Relaxed structures: Na(110) on YF3(010) (β-YF3 structure)

The metal film is strained to fit the substrate, and the learned potential PET-MAD placed it. DFT then relaxed the substrate's upper half and the film's two nearest planes, with the rest of the film rigid.

The strained film alone (24 Na atoms), relaxed in r2SCAN+rVV10:
24
Lattice="4.3468 6.3644 0 -8.6937 6.3644 0 0 0 34.8284" pbc="T T F"
Na -4.447 4.94 20.441
Na -2.263 8.107 20.442
Na -1.912 2.206 20.568
Na 0.325 5.379 20.595
Na -6.568 8.165 20.623
Na -4.327 11.336 20.612
Na -2.26 4.925 23.353
Na -0.11 8.115 23.36
Na -3.931 8.902 23.448
Na 1.256 3.681 23.522
Na -6.09 5.719 23.453
Na 3.423 6.865 23.492
Na -1.603 2.653 26.243
Na 0.571 5.835 26.243
Na -3.052 6.896 26.243
Na -6.674 7.957 26.243
Na -0.878 10.078 26.243
Na -4.501 11.139 26.243
Na 1.295 3.714 29.219
Na -2.327 4.774 29.219
Na -5.95 5.835 29.219
Na 3.469 6.896 29.219
Na -0.154 7.957 29.219
Na -3.776 9.017 29.219

The substrate's slab alone (72 F and 24 Y atoms), relaxed in r2SCAN+rVV10:
96
Lattice="4.3468 6.3644 0 -8.6937 6.3644 0 0 0 34.8284" pbc="T T F"
F -0.607 1.011 5.5
F -1.57 4.194 5.5
F 2.777 4.194 5.5
F -4.954 7.376 5.5
F -0.607 7.376 5.5
F -1.57 10.558 5.5
F -3.895 3.318 6.714
F 0.452 3.318 6.714
F -6.976 6.5 6.714
F -2.629 6.5 6.714
F 1.718 6.5 6.714
F -3.895 9.683 6.714
Y -1.827 2.38 6.757
Y -4.697 5.563 6.757
Y -0.35 5.563 6.757
Y -6.174 8.745 6.757
Y -1.827 8.745 6.757
Y -4.697 11.927 6.757
F -0.559 1.054 8.074
F -1.617 4.236 8.074
F 2.73 4.236 8.074
F -4.906 7.418 8.074
F -0.559 7.418 8.074
F -1.617 10.6 8.074
F -2.703 2.139 8.891
F -3.82 5.321 8.892
F 0.527 5.321 8.892
F -7.05 8.503 8.891
F -2.703 8.503 8.891
F -3.82 11.685 8.892
Y 0.281 0.831 10.19
F -0.378 3.042 10.198
Y -2.457 4.013 10.191
Y 1.89 4.013 10.191
F -6.144 6.225 10.197
F -1.797 6.225 10.197
F 2.55 6.225 10.197
Y -4.066 7.196 10.19
Y 0.281 7.196 10.19
F -4.725 9.407 10.198
F -0.378 9.407 10.198
Y -2.457 10.378 10.191
F -2.687 2.126 11.468
F -3.833 5.308 11.468
F 0.514 5.308 11.468
F -7.034 8.49 11.468
F -2.687 8.49 11.468
F -3.833 11.672 11.468
F -0.514 1.056 12.332
F -1.66 4.239 12.332
F 2.687 4.238 12.332
F -4.861 7.421 12.332
F -0.514 7.421 12.332
F -1.66 10.603 12.332
Y -1.892 2.349 13.607
F -3.97 3.32 13.6
F 0.376 3.32 13.6
Y -4.63 5.531 13.607
Y -0.283 5.531 13.607
F -6.898 6.502 13.6
F -2.551 6.502 13.6
F 1.796 6.502 13.6
Y -6.239 8.713 13.607
Y -1.892 8.713 13.607
F -3.971 9.684 13.6
Y -4.63 11.895 13.607
F -0.529 1.04 14.906
F -1.647 4.222 14.906
F 2.7 4.222 14.906
F -4.876 7.404 14.906
F -0.53 7.404 14.906
F -1.647 10.586 14.906
F -2.733 2.123 15.72
F -3.791 5.306 15.72
F 0.556 5.306 15.72
F -7.08 8.488 15.72
F -2.733 8.488 15.72
F -3.791 11.67 15.72
Y 0.347 0.795 17.037
Y -2.524 3.978 17.036
Y 1.823 3.978 17.036
Y -4 7.16 17.037
Y 0.347 7.16 17.037
Y -2.524 10.342 17.036
F -0.456 3.04 17.08
F -6.068 6.222 17.08
F -1.721 6.222 17.08
F 2.625 6.222 17.08
F -4.803 9.405 17.08
F -0.456 9.405 17.08
F -2.781 2.165 18.293
F -3.743 5.347 18.293
F 0.603 5.347 18.293
F -7.128 8.529 18.293
F -2.781 8.529 18.293
F -3.743 11.711 18.293

The strained film alone (24 Na atoms), relaxed in r2SCAN+rVV10:
24
Lattice="4.3468 6.3644 0 -8.6937 6.3644 0 0 0 34.8284" pbc="T T F"
Na -1.641 2.475 20.818
Na 0.532 5.657 20.818
Na -3.09 6.718 20.818
Na -6.713 7.778 20.818
Na -0.917 9.9 20.818
Na -4.539 10.961 20.818
Na 1.251 3.536 23.597
Na -2.372 4.597 23.597
Na -5.994 5.658 23.597
Na 3.424 6.718 23.597
Na -0.198 7.779 23.597
Na -3.821 8.84 23.597
Na -1.647 2.476 26.523
Na 0.526 5.658 26.523
Na -3.096 6.719 26.523
Na -6.719 7.78 26.523
Na -0.923 9.901 26.523
Na -4.545 10.962 26.523
Na 1.251 3.537 29.499
Na -2.372 4.598 29.499
Na -5.994 5.658 29.499
Na 3.424 6.719 29.499
Na -0.199 7.78 29.499
Na -3.821 8.841 29.499
